Relaxed structures from a DFT study of one Cl2 molecule in organosilicate glass (SiCOH) with two methyl groups to three Si (modelled as Si27C18O45H54)

They can include metastable forms, forms that only their symmetry keeps from distorting, and reference structures, such as a clean host or a free molecule. Many lattices were held, and may come from another functional. Learned potentials proposed many of the starting structures, and made any amorphous part.

A cell of the film with one added Cl2 (18 C, 2 Cl, 54 H, 45 O and 27 Si atoms), relaxed in r2SCAN+rVV10:
146
Lattice="12.1381 -0.1756 0.0355 -0.1779 12.2876 0.3125 0.0369 0.3095 12.2571" pbc="T T T"
O 0.118 0.818 0.201
H 10.826 5.105 0.292
Si 0.46 11.588 0.372
C 4.548 10.315 0.676
O 2.02 11.559 0.698
H 9.375 3.001 0.783
O 4.196 0.824 1.036
C 10.03 2.16 1.023
O 7.161 4.363 1.141
H 12.046 4.22 1.206
C 11.394 5.095 1.226
Si 10.726 9.205 1.157
H 9.397 1.303 1.284
Si 5.58 1.606 1.271
O 4.651 6.602 1.303
Si 0.238 6.793 1.438
H 4.832 9.539 1.391
O 11.754 10.453 1.408
Si 3.447 11.582 1.445
H 8.657 10.434 1.599
H 8.393 8.689 1.66
O 6.7 0.533 1.771
O 11.386 7.864 1.773
H 10.604 2.43 1.913
C 9.093 9.487 1.931
H 10.683 4.972 2.05
O 5.477 2.791 2.386
Si 6.58 3.986 2.637
O 1.184 6.563 2.738
Si 4.995 6.593 2.876
H 9.153 9.511 3.023
O 3.234 11.3 3.03
H 0.673 2.633 3.102
O 5.895 7.893 3.243
O 6.449 10.458 3.244
O 5.815 5.266 3.272
H 8.443 2.578 3.418
O 2.259 8.881 3.35
H 11.61 0.175 3.547
Si 6.773 12.031 3.475
H 2.041 3.653 3.556
O 3.626 6.622 3.729
C 7.947 3.493 3.752
H 8.695 4.293 3.79
Si 2.164 7.315 3.767
H 11.081 10.738 3.846
C 1.063 3.289 3.889
O 8.327 12.207 3.867
H 0.398 4.153 3.98
Si 2.994 10.12 4.097
Si 5.908 9.228 4.152
O 5.979 0.324 4.32
H 10.857 6.097 4.427
C 11.053 11.635 4.468
O 4.415 9.574 4.665
H 7.581 3.326 4.769
H 10.771 7.813 4.844
Si 9.369 11.957 5.103
O 2.015 0.99 5.197
C 10.882 6.806 5.261
O 1.609 7.211 5.27
O 2.123 10.669 5.33
H 11.751 11.481 5.294
O 6.86 9.038 5.441
Si 1.212 2.367 5.474
O 9.455 1.001 5.726
Si 5.685 0.209 5.929
H 10.014 6.611 5.9
O 8.868 10.666 5.969
O 11.895 1.849 6.136
H 9.792 4.12 6.077
H 5.498 2.614 6.222
Si 0.313 6.85 6.178
Si 2.366 11.962 6.304
O 3.967 12.108 6.518
O 2.048 3.199 6.604
Si 7.483 10.054 6.569
C 6.056 1.82 6.732
H 7.124 2.046 6.677
O 0.529 5.338 6.737
Si 10.405 1.838 6.756
H 3.725 5.654 6.765
O 6.448 11.291 6.813
C 9.755 3.54 7.003
H 8.72 3.532 7.36
O 0.301 7.873 7.438
Si 1.707 4.506 7.508
H 0.381 11.541 7.641
H 10.371 4.057 7.746
C 3.255 5.478 7.738
H 5.751 1.813 7.782
H 8.543 8.333 7.908
C 1.435 11.734 7.867
C 7.784 9.098 8.099
H 1.656 0.346 8.177
O 10.445 1.049 8.173
H 3.068 6.448 8.207
H 3.968 4.928 8.364
H 6.862 8.594 8.404
H 1.803 10.89 8.454
O 1.032 4.043 8.914
H 9.908 6.71 8.942
H 8.134 9.723 8.925
H 7.321 12.25 8.876
Si 0.023 7.885 9.031
O 11.788 9.242 9.434
Cl 4.483 10.337 9.406
C 7.916 0.447 9.451
Si 9.749 0.401 9.481
H 7.541 1.475 9.486
H 11.098 5.521 9.497
H 7.311 4.124 9.632
C 10.796 6.571 9.567
O 1.406 7.472 9.789
O 10.054 11.135 9.896
Cl 4.153 12.206 9.977
H 2.288 1.606 10.319
H 6.529 7.568 10.321
H 3.514 2.898 10.363
Si 1.253 3.806 10.505
C 7.798 4.313 10.596
H 8.234 5.316 10.553
H 10.503 6.778 10.603
Si 11.211 10.228 10.554
H 7.343 12.218 10.646
H 8.614 3.592 10.709
O 10.267 1.196 10.794
C 2.564 2.556 10.792
O 0.254 11.356 11.111
O 11.956 3.191 11.175
O 1.667 5.221 11.191
Si 1.959 6.807 11.153
O 3.55 7.08 11.207
C 6.327 7.743 11.382
H 6.132 8.809 11.519
O 5.266 5.124 11.664
O 10.599 9.357 11.788
Si 11.166 1.966 11.897
H 2.73 2.364 11.854
H 7.24 7.495 11.937
Si 6.571 4.184 11.956
Si 4.931 6.699 11.966
O 6.091 2.625 12.141
H 4.057 10.136 12.109
O 1.213 7.489 12.418
H 5.511 11.056 12.541

A cell of the film with one added Cl2 (18 C, 2 Cl, 54 H, 45 O and 27 Si atoms), relaxed in r2SCAN+rVV10:
146
Lattice="12.1381 -0.1756 0.0355 -0.1779 12.2876 0.3125 0.0369 0.3095 12.2571" pbc="T T T"
H 9.287 3.423 0.245
O 11.541 0.473 0.319
O 1.195 7.144 0.282
H 10.979 4.902 0.369
H 8.791 1.735 0.488
C 9.638 2.431 0.527
Si 0.204 11.665 0.506
C 3.634 10.159 0.781
H 2.874 9.393 0.982
O 1.655 12.133 0.99
O 4.197 0.736 1.143
O 6.992 4.415 1.078
Si 10.645 9.153 1.139
H 4.595 9.787 1.145
Si 5.533 1.609 1.275
C 11.47 4.974 1.342
O 4.467 6.604 1.333
H 0.009 4.298 1.399
Si 0.199 6.742 1.507
O 11.756 10.307 1.485
H 9.968 2.479 1.569
H 8.284 8.724 1.567
Si 3.085 11.702 1.617
O 6.762 0.616 1.692
O 11.223 7.738 1.658
H 8.661 10.448 1.663
C 9.023 9.45 1.921
H 10.697 4.889 2.114
O 5.432 2.783 2.405
Si 6.487 4.034 2.6
Si 4.876 6.629 2.888
O 1.06 6.65 2.879
H 9.065 9.381 3.012
O 6.36 10.504 3.053
O 5.798 7.932 3.2
O 2.928 11.438 3.216
O 5.698 5.292 3.259
Si 6.834 12.033 3.347
H 11.693 0.014 3.437
H 1.747 1.613 3.395
H 8.401 2.683 3.364
O 2.137 8.945 3.51
H 8.653 4.418 3.635
C 7.912 3.611 3.67
O 8.406 12.099 3.69
H 1.986 3.33 3.767
O 3.542 6.695 3.795
Si 2.075 7.37 3.893
H 11.179 10.58 3.946
Si 5.851 9.311 4.037
H 3.25 2.152 4.149
C 2.167 2.311 4.127
O 6.124 0.334 4.248
Si 2.888 10.186 4.233
C 11.124 11.551 4.444
H 10.845 6.043 4.509
O 4.39 9.695 4.605
H 7.594 3.495 4.709
H 10.759 7.771 4.883
Si 9.42 11.961 4.969
C 10.849 6.772 5.325
O 6.855 9.183 5.296
H 11.784 11.516 5.316
O 9.521 1.099 5.446
O 1.566 7.217 5.408
O 2.13 10.59 5.593
O 11.932 2.12 5.703
Si 5.741 0.279 5.836
Si 1.401 2.077 5.782
H 9.962 6.6 5.944
O 8.846 10.786 5.945
H 5.473 2.667 6.056
H 9.863 4.204 6.064
Si 0.254 6.827 6.286
O 3.991 12.274 6.308
O 1.651 0.592 6.398
Si 10.521 1.894 6.465
H 7.133 2.194 6.483
Si 7.464 10.128 6.489
C 6.081 1.921 6.582
Si 2.547 11.673 6.747
O 2.008 3.148 6.848
O 0.485 5.317 6.837
O 6.401 11.329 6.818
C 9.798 3.526 6.92
H 3.673 5.599 6.916
H 8.75 3.471 7.227
O 0.187 7.853 7.543
H 5.805 1.946 7.64
H 10.376 3.97 7.736
Si 1.631 4.497 7.662
H 8.516 8.311 7.678
O 10.779 0.939 7.764
C 3.174 5.483 7.885
C 7.803 9.093 7.961
H 7.699 0.228 8.299
H 2.973 6.483 8.28
H 6.889 8.61 8.32
H 3.359 10.072 8.403
C 2.609 10.871 8.391
H 8.085 1.933 8.546
H 3.872 4.984 8.567
H 1.643 10.423 8.638
H 8.238 9.675 8.778
C 8.206 0.93 8.962
Si 9.997 0.608 9.149
O 0.919 4.098 9.076
H 9.739 6.909 9.121
Si -0.085 7.944 9.134
H 2.85 11.592 9.178
O 11.772 9.344 9.472
H 6.957 4.257 9.552
H 10.897 5.646 9.586
C 10.642 6.706 9.705
H 7.702 0.929 9.93
O 1.275 7.488 9.903
O 10.127 11.351 9.892
H 3.622 2.944 10.103
Cl 5.663 10.982 10.119
H 2.414 1.65 10.219
O 10.548 1.614 10.288
H 8.289 3.551 10.48
C 7.532 4.339 10.482
H 8.042 5.308 10.47
H 6.511 7.785 10.501
Si 1.383 3.819 10.613
Si 11.197 10.356 10.579
C 2.749 2.596 10.664
H 10.4 6.891 10.758
Si 1.952 6.851 11.22
O 3.518 7.255 11.199
O 0.262 11.406 11.228
O 1.819 5.246 11.261
O 0.108 3.307 11.476
O 5.083 5.178 11.642
C 6.327 7.749 11.579
H 3.068 2.39 11.688
Si 11.04 2.079 11.754
O 10.494 9.483 11.763
Cl 6.564 11.471 11.819
Si 6.378 4.218 11.909
H 6.232 8.776 11.941
Si 4.838 6.759 12.003
H 3.73 10.588 11.953
O 5.908 2.659 12.123
H 7.211 7.314 12.06

A cell of the film with one added Cl2 (18 C, 2 Cl, 54 H, 45 O and 27 Si atoms), relaxed in r2SCAN+rVV10:
146
Lattice="12.1381 -0.1756 0.0355 -0.1779 12.2876 0.3125 0.0369 0.3095 12.2571" pbc="T T T"
O 11.546 0.462 0.312
H 9.29 3.414 0.283
H 10.995 4.901 0.345
O 1.202 7.152 0.28
H 8.811 1.724 0.539
Si 0.216 11.661 0.497
C 9.653 2.426 0.561
C 3.649 10.156 0.794
H 2.896 9.385 1
O 1.667 12.131 0.976
O 6.996 4.411 1.079
Si 10.651 9.157 1.128
O 4.206 0.731 1.153
H 4.614 9.795 1.157
Si 5.539 1.608 1.283
C 11.472 4.977 1.325
O 4.493 6.614 1.319
H 0.009 4.301 1.395
Si 0.198 6.745 1.498
H 8.276 8.775 1.528
O 11.773 10.3 1.476
H 10.001 2.479 1.598
O 11.216 7.736 1.645
Si 3.09 11.699 1.621
O 6.772 0.624 1.702
H 8.696 10.488 1.667
C 9.03 9.474 1.905
H 10.688 4.897 2.086
O 5.431 2.786 2.408
Si 6.489 4.035 2.601
Si 4.883 6.633 2.879
O 1.05 6.652 2.874
H 9.062 9.38 2.994
O 6.359 10.507 3.058
O 5.801 7.936 3.204
O 2.912 11.437 3.218
O 5.703 5.297 3.257
H 1.721 1.613 3.385
H 8.393 2.675 3.376
Si 6.834 12.036 3.355
H 11.683 -0.005 3.454
O 2.129 8.943 3.516
H 8.661 4.41 3.629
C 7.912 3.611 3.674
O 8.402 12.095 3.712
H 1.975 3.328 3.759
O 3.54 6.694 3.77
Si 2.073 7.364 3.886
Si 5.847 9.315 4.041
H 11.161 10.563 3.969
H 3.232 2.14 4.132
C 2.15 2.307 4.116
O 6.115 0.341 4.248
Si 2.879 10.185 4.236
H 10.85 6.014 4.517
C 11.113 11.536 4.465
O 4.384 9.698 4.602
H 7.595 3.508 4.715
H 10.781 7.75 4.853
Si 9.413 11.954 4.993
C 10.858 6.76 5.318
O 6.846 9.186 5.304
H 11.777 11.498 5.335
O 1.575 7.196 5.404
O 9.516 1.093 5.468
O 2.125 10.585 5.598
O 11.923 2.131 5.702
Si 5.728 0.288 5.835
Si 1.39 2.077 5.775
H 9.967 6.611 5.936
O 8.834 10.784 5.973
H 5.455 2.676 6.057
H 9.846 4.206 6.053
Si 0.26 6.819 6.284
O 3.977 12.286 6.302
O 1.633 0.59 6.39
Si 10.517 1.904 6.473
H 7.119 2.205 6.473
Si 7.444 10.131 6.503
C 6.067 1.931 6.579
Si 2.538 11.678 6.746
O 2.009 3.144 6.837
O 0.484 5.311 6.845
O 6.383 11.337 6.819
C 9.785 3.535 6.915
H 3.665 5.603 6.918
H 8.738 3.478 7.223
O 0.195 7.852 7.535
H 5.798 1.955 7.639
H 10.361 3.99 7.727
Si 1.631 4.486 7.662
H 8.467 8.306 7.71
O 10.789 0.964 7.78
C 3.174 5.472 7.889
C 7.759 9.096 7.98
H 7.706 0.207 8.289
H 2.975 6.465 8.301
H 6.836 8.624 8.33
H 3.342 10.069 8.397
C 2.614 10.889 8.395
H 8.078 1.917 8.51
H 3.878 4.964 8.558
H 1.643 10.47 8.672
H 8.189 9.677 8.802
C 8.201 0.923 8.945
O 0.922 4.076 9.074
H 9.743 6.921 9.143
Si -0.077 7.952 9.126
Si 9.993 0.618 9.155
H 2.895 11.612 9.167
O 11.771 9.352 9.454
H 6.975 4.245 9.555
H 10.906 5.652 9.579
C 10.656 6.712 9.709
H 7.687 0.935 9.909
O 1.283 7.506 9.9
O 10.135 11.363 9.892
H 3.635 2.964 10.122
Cl 5.62 11.012 10.121
H 2.443 1.655 10.243
O 10.517 1.625 10.306
H 8.297 3.535 10.493
C 7.543 4.326 10.489
H 8.058 5.293 10.479
H 6.533 7.722 10.464
Si 1.383 3.816 10.615
Si 11.204 10.361 10.568
C 2.763 2.609 10.681
H 10.434 6.889 10.768
Si 1.952 6.856 11.215
O 3.522 7.246 11.192
O 0.273 11.404 11.217
O 1.802 5.253 11.252
O 0.112 3.297 11.477
C 6.335 7.731 11.54
O 5.086 5.167 11.641
H 3.081 2.415 11.708
Si 11.039 2.076 11.766
O 10.503 9.487 11.752
Cl 6.609 11.417 11.793
Si 6.383 4.21 11.911
H 6.231 8.771 11.857
Si 4.847 6.752 11.989
H 7.215 7.32 12.049
H 3.741 10.58 11.966
O 5.912 2.652 12.128

A cell of the film (18 C, 54 H, 45 O and 27 Si atoms), relaxed in r2SCAN+rVV10:
144
Lattice="12.1381 -0.1756 0.0355 -0.1779 12.2876 0.3125 0.0369 0.3095 12.2571" pbc="T T T"
H 10.82 5.141 0.279
C 4.444 10.588 0.522
H 9.284 3.143 0.615
H 3.989 9.591 0.58
O 1.939 11.822 0.62
C 9.849 2.227 0.803
O 4.141 1.032 1.035
H 9.134 1.414 0.976
Si 10.675 9.318 0.984
H 5.447 10.536 0.952
O 7.113 4.546 1.088
C 11.343 5.181 1.239
O 4.617 6.783 1.224
O 11.736 10.535 1.247
Si 5.537 1.794 1.26
H 12.001 4.311 1.291
H 8.299 8.896 1.337
H 8.636 10.634 1.334
Si 0.152 6.909 1.419
Si 3.361 11.802 1.378
H 10.412 2.371 1.731
O 11.256 7.969 1.662
C 9.011 9.661 1.666
O 6.664 0.731 1.762
H 10.59 5.094 2.031
O 5.438 2.984 2.366
Si 6.541 4.185 2.592
O 1.076 6.743 2.745
Si 4.947 6.789 2.798
H 9.006 9.664 2.759
O 3.141 11.461 2.952
O 5.775 5.471 3.214
O 5.843 8.096 3.152
O 6.428 10.661 3.197
O 8.649 0 3.315
H 8.474 2.844 3.307
O 2.18 9.057 3.328
Si 6.871 12.207 3.419
H 11.47 11.849 3.52
O 3.57 6.817 3.64
C 7.899 3.682 3.711
Si 2.101 7.487 3.735
H 0.533 1.466 3.916
H 8.586 4.519 3.882
Si 2.939 10.297 4.044
H 2.188 2.061 4.105
Si 5.871 9.417 4.076
H 10.935 10.282 4.106
H 0.828 3.181 4.264
H 10.873 5.976 4.344
O 6.296 0.532 4.4
C 11.055 11.334 4.389
C 1.161 2.158 4.478
O 4.378 9.769 4.584
H 7.502 3.371 4.682
H 10.769 7.704 4.702
Si 9.444 12.025 4.922
C 10.883 6.712 5.154
H 11.791 11.363 5.198
O 1.581 7.364 5.251
O 2.121 10.83 5.322
O 9.743 1.167 5.376
O 6.816 9.201 5.366
H 10.011 6.53 5.791
O 4.175 0.136 5.898
Si 5.772 0.358 5.94
O 8.726 10.944 5.905
H 10.098 4.165 6.011
Si 0.307 6.791 6.088
Si 1.121 1.87 6.298
H 5.708 2.746 6.466
O 0.647 5.247 6.479
Si 7.429 10.193 6.522
O 1.708 0.423 6.738
H 3.768 5.544 6.702
Si 2.655 11.619 6.658
Si 10.162 1.857 6.792
H 8.579 3.775 6.84
C 6.135 1.855 6.939
C 9.662 3.624 6.854
O 6.306 11.319 6.896
O 11.766 1.76 6.968
O 2.017 3.033 7.009
H 7.207 2 7.085
O 0.194 7.701 7.423
Si 1.69 4.538 7.521
H 8.68 8.466 7.648
C 3.26 5.49 7.672
H 10.063 4.069 7.773
H 3.712 9.715 7.77
H 5.673 1.753 7.928
O 9.43 1.019 7.977
H 3.072 6.513 8.013
C 7.888 9.157 7.958
C 2.969 10.469 8.05
H 7.028 8.564 8.282
H 2.05 9.956 8.345
H 3.941 5.016 8.388
H 8.261 9.737 8.805
O 0.883 4.449 8.932
H 3.341 11.013 8.925
H 9.74 6.89 8.997
Si -0.084 7.895 9.002
O 11.777 9.313 9.252
Si 9.451 0.385 9.465
H 7.224 4.228 9.58
H 10.855 5.647 9.595
C 10.622 6.716 9.622
H 6.977 11.808 9.598
O 10.103 11.27 9.728
O 1.28 7.498 9.795
H 2.12 1.772 9.995
H 3.374 3.018 10.141
H 7.206 1.02 10.231
H 6.429 7.725 10.205
C 7.55 12.364 10.348
Si 11.233 10.323 10.377
O 10.204 1.415 10.465
Si 1.153 3.979 10.464
C 7.733 4.441 10.527
H 8.174 5.44 10.451
C 2.426 2.66 10.56
H 8.546 3.717 10.635
H 10.356 6.992 10.648
O 0.299 11.412 10.955
O 11.854 3.352 11.117
Si 1.886 6.894 11.161
O 3.469 7.212 11.157
O 1.643 5.301 11.284
C 6.23 7.928 11.261
H 7.544 11.786 11.28
H 5.997 8.992 11.365
H 2.617 2.363 11.594
O 5.226 5.288 11.6
O 10.602 9.458 11.61
Si 11.025 2.081 11.693
H 4.566 11.159 11.718
H 7.155 7.73 11.816
Si 6.526 4.348 11.907
Si 4.871 6.859 11.887
O 6.044 2.793 12.119
O 12.106 1.016 12.271
O 1.158 7.601 12.422
Si 0.439 12.012 12.466

A cell of the film with one added Cl2 (18 C, 2 Cl, 54 H, 45 O and 27 Si atoms), relaxed in r2SCAN+rVV10:
146
Lattice="12.2926 -0.1886 -0.4651 -0.1906 12.2777 -0.1508 -0.4662 -0.141 12.1896" pbc="T T T"
Si 8.963 2.127 -0.361
Si 6.269 10.088 -0.368
C 3.079 7.045 -0.179
O 5.15 8.95 -0.153
O 11.067 10.467 -0.25
O 10.481 2.591 0.003
Si 2.162 11.35 -0.038
Si 5.024 0.527 0.063
H 8.993 5.229 0.067
H 3.771 6.308 0.244
H 2.078 6.812 0.195
O 0.811 2.475 0.33
H 10.736 5.31 0.314
Si 3.609 8.733 0.301
H 8.76 12.091 0.333
O 3.559 0.056 0.568
O 5.469 3.658 0.626
C 9.772 5.587 0.749
Si 11.801 2.081 0.812
O 7.968 2.715 0.798
Si 9.621 7.394 0.94
Si 11.843 11.216 0.949
O 7.136 10.233 0.994
O 11.634 0.494 1.126
O 1.145 11.226 1.207
O 5.864 1.158 1.307
Si 6.487 2.671 1.433
O 8.114 7.808 1.426
H 9.655 5.05 1.692
O 3.457 9 1.887
O 10.664 8.016 2.052
Si 7.65 9.2 2.131
C 12.003 3.003 2.393
O 11.456 10.548 2.367
H -0.161 4.265 2.687
H 7.415 0.098 2.945
H 1.881 6.446 2.853
H 0.746 7.808 2.852
O 8.958 9.827 2.868
H 2.567 0.485 3.013
H 11.126 2.867 3.036
O 6.567 3.114 2.972
Si 10.523 9.365 2.977
H 3.518 3.398 3.08
O 6.478 8.963 3.195
H 0.591 2.827 3.399
C 1.611 7.378 3.364
Si 3.059 8.509 3.384
H 4.124 5.008 3.517
H 8.935 4.503 3.728
C 3.998 3.981 3.876
C 7.638 0.185 4.011
O 4.324 7.679 3.99
C 2.333 0.37 4.075
H 1.266 0.142 4.171
H 8.267 1.07 4.158
H 8.028 11.586 4.156
Si 5.636 3.266 4.316
O 2.764 9.835 4.277
O 6.725 6.631 4.368
H 1.304 7.111 4.381
Si 5.872 8.013 4.369
O 4.758 11.561 4.378
H 9.72 5.912 4.469
H 2.533 1.321 4.581
H 3.322 4.006 4.737
C 9.074 5.051 4.666
C 11.022 9.075 4.719
Si 3.173 11.349 4.714
Si 6.115 0.308 5.025
O 5.473 1.808 5.004
H 10.467 8.248 5.174
H -0.201 9.039 5.248
Si 7.422 5.519 5.328
H 10.83 9.976 5.313
O 6.461 4.207 5.351
H 9.595 4.387 5.365
C 5.927 8.849 5.994
H 5.301 9.743 5.967
H 6.939 9.154 6.266
O 2.976 11.474 6.323
O 6.514 -0.044 6.562
Cl 0.249 5.135 6.633
H 8.45 2.128 6.672
H 4.459 5.239 6.709
O 7.52 6.117 6.827
H 5.556 8.193 6.787
H 11.897 0.429 7.297
H 3.594 3.84 7.373
Cl 0.93 6.85 7.374
C 4.07 4.793 7.628
C 8.875 2.217 7.678
H 9.486 3.125 7.708
H 3.135 8.726 7.697
H 9.533 1.359 7.842
H 1.503 9.391 7.943
Si 3.17 11.162 7.896
H 3.299 5.457 8.032
Si 6.211 11.829 7.962
H -0.464 11.21 8.14
C 2.551 9.461 8.262
O 7.296 10.672 8.287
O 4.734 11.285 8.308
H 9.969 5.862 8.418
Si 7.596 6.466 8.411
O 6.431 3.381 8.455
C -0.317 -0.03 8.641
O 7.602 8.079 8.564
H 11.059 -0.118 8.766
O 2.537 0.009 8.879
Si 7.511 2.271 8.917
Si 5.382 4.539 8.888
O 6.757 0.834 9.026
C 9.137 5.754 9.125
O 6.243 5.905 9.133
H 11.419 7.699 9.323
H 2.603 9.219 9.328
Si 7.702 9.497 9.311
H 9.026 4.694 9.362
Si 1.164 0.381 9.653
H 0.658 4.988 9.826
O 9.23 9.752 9.78
H 11.443 4.007 9.858
O 1.202 1.959 10.032
H -0.009 9.423 9.998
H 9.411 6.263 10.053
C 11.725 8.453 10.055
O 4.664 4.11 10.279
O 8.074 2.66 10.403
O 6.725 9.508 10.591
C 0.146 4.5 10.663
H 2.612 6.769 10.923
Si 10.244 9.14 10.894
O 0.896 11.796 10.883
H 9.209 -0.206 11.065
H 7.458 -0.113 11.239
O 4.4 1.582 11.156
H 0.119 8.168 11.226
Si 1.083 3.031 11.251
Si 4.152 3.175 11.468
H 0.014 5.244 11.454
O 5.124 11.383 11.484
C 8.403 0.168 11.703
O 2.584 3.441 11.736
O 9.457 7.965 11.698
O 2.262 9.751 11.744

A cell of the film with one added Cl2 (18 C, 2 Cl, 54 H, 45 O and 27 Si atoms), relaxed in r2SCAN+rVV10:
146
Lattice="12.2926 -0.1886 -0.4651 -0.1906 12.2777 -0.1508 -0.4662 -0.141 12.1896" pbc="T T T"
O 11.07 10.455 -0.25
O 5.135 8.962 -0.125
Si 5.022 0.534 0.042
O 10.514 2.55 -0.025
H 8.919 5.243 -0.008
Si 2.16 11.369 -0.034
H 2.072 6.799 0.1
H 3.77 6.311 0.16
H 10.655 5.259 0.295
Si 3.585 8.729 0.289
H 8.754 12.086 0.29
O 0.841 2.354 0.364
O 3.562 0.072 0.568
O 5.501 3.667 0.562
O 7.992 2.71 0.745
C 9.689 5.567 0.702
Si 11.802 2.029 0.827
Si 9.586 7.375 0.912
O 7.137 10.252 0.974
Si 11.838 11.188 0.963
O 11.592 0.457 1.185
O 1.143 11.249 1.208
O 5.876 1.172 1.271
Si 6.512 2.682 1.382
O 8.083 7.814 1.388
H 9.522 5.025 1.635
O 3.395 8.938 1.878
O 10.631 7.959 2.043
Si 7.64 9.206 2.104
C 12.003 3.002 2.373
O 11.48 10.471 2.365
H -0.166 4.259 2.628
O 8.959 9.812 2.837
H 7.417 0.091 2.927
O 6.602 3.132 2.919
H 2.56 0.528 3.011
H 11.132 2.889 3.026
H 3.558 3.424 3.039
H 1.88 6.404 2.99
H 0.72 7.746 2.973
Si 10.511 9.314 2.965
O 6.469 8.978 3.17
H 0.592 2.85 3.39
Si 3.045 8.503 3.401
H 4.183 5.034 3.453
C 1.611 7.352 3.471
C 4.046 4.012 3.826
H 9.031 4.548 3.789
C 7.638 0.167 3.995
O 4.329 7.7 4.003
C 2.323 0.398 4.07
H 8.286 1.038 4.149
H 8.011 11.556 4.137
H 1.256 0.17 4.162
O 2.758 9.858 4.249
Si 5.676 3.284 4.268
O 6.738 6.658 4.364
Si 5.88 8.037 4.36
O 4.748 11.583 4.367
H 9.727 6.021 4.484
H 1.351 7.127 4.511
H 2.519 1.343 4.59
H 3.371 4.056 4.686
C 9.124 5.135 4.709
C 10.974 9.025 4.718
Si 3.163 11.369 4.699
Si 6.117 0.32 5.006
O 5.499 1.829 4.958
H 10.373 8.233 5.175
O 6.512 4.212 5.304
Si 7.438 5.548 5.325
H -0.261 8.945 5.27
H 10.812 9.944 5.293
H 9.672 4.527 5.436
C 5.952 8.888 5.976
H 5.322 9.779 5.95
Cl 0.621 4.473 6.05
H 6.967 9.199 6.235
O 2.961 11.48 6.307
O 6.506 -0.021 6.548
H 8.41 2.247 6.61
H 4.584 5.382 6.692
O 7.468 6.124 6.836
H 5.594 8.236 6.779
H 3.696 3.944 7.224
H 11.816 0.397 7.319
C 8.86 2.243 7.609
C 4.142 4.886 7.56
H 9.467 1.337 7.702
H 9.53 3.105 7.682
Cl 0.823 3.362 7.7
H 11.752 11.006 7.748
H 3.218 8.749 7.767
H 3.334 5.518 7.944
Si 3.147 11.187 7.885
H 1.554 9.316 7.952
Si 6.195 11.859 7.95
C 11.912 -0.223 8.215
C 2.585 9.479 8.284
O 7.259 10.683 8.286
O 4.706 11.358 8.303
H 9.972 5.889 8.362
Si 7.595 6.478 8.416
O 6.435 3.407 8.457
O 7.605 8.092 8.555
H 11.01 -0.097 8.825
O 2.482 0.039 8.84
Si 7.528 2.294 8.883
Si 5.386 4.571 8.875
O 6.772 0.86 9.007
C 9.156 5.766 9.084
O 6.266 5.914 9.184
H 9.052 4.7 9.301
H 11.397 7.75 9.257
Si 7.678 9.509 9.307
H 2.634 9.28 9.359
Si 1.126 0.39 9.646
O 9.202 9.774 9.789
O 1.147 1.983 10.025
H 11.387 4.022 10.049
H 9.448 6.256 10.016
C 11.705 8.47 10.022
H -0.011 9.451 10.005
H 0.575 5.108 10.119
O 4.598 4.11 10.221
O 8.131 2.666 10.358
O 6.691 9.493 10.578
H 2.628 6.812 10.848
C 0.086 4.495 10.88
Si 10.229 9.143 10.882
O 0.903 11.819 10.883
H 9.204 -0.229 11.021
O 4.393 1.578 11.122
H 7.454 -0.11 11.196
H 0.083 8.145 11.182
Si 1.066 2.999 11.31
Si 4.146 3.17 11.432
O 5.111 11.385 11.464
C 8.403 0.159 11.658
O 9.452 7.957 11.681
Si 8.524 1.974 11.784
O 2.579 3.407 11.751
H -0.057 5.116 11.771
O 2.251 9.766 11.751
Si 5.786 9.952 11.814
C 2.61 6.912 11.938
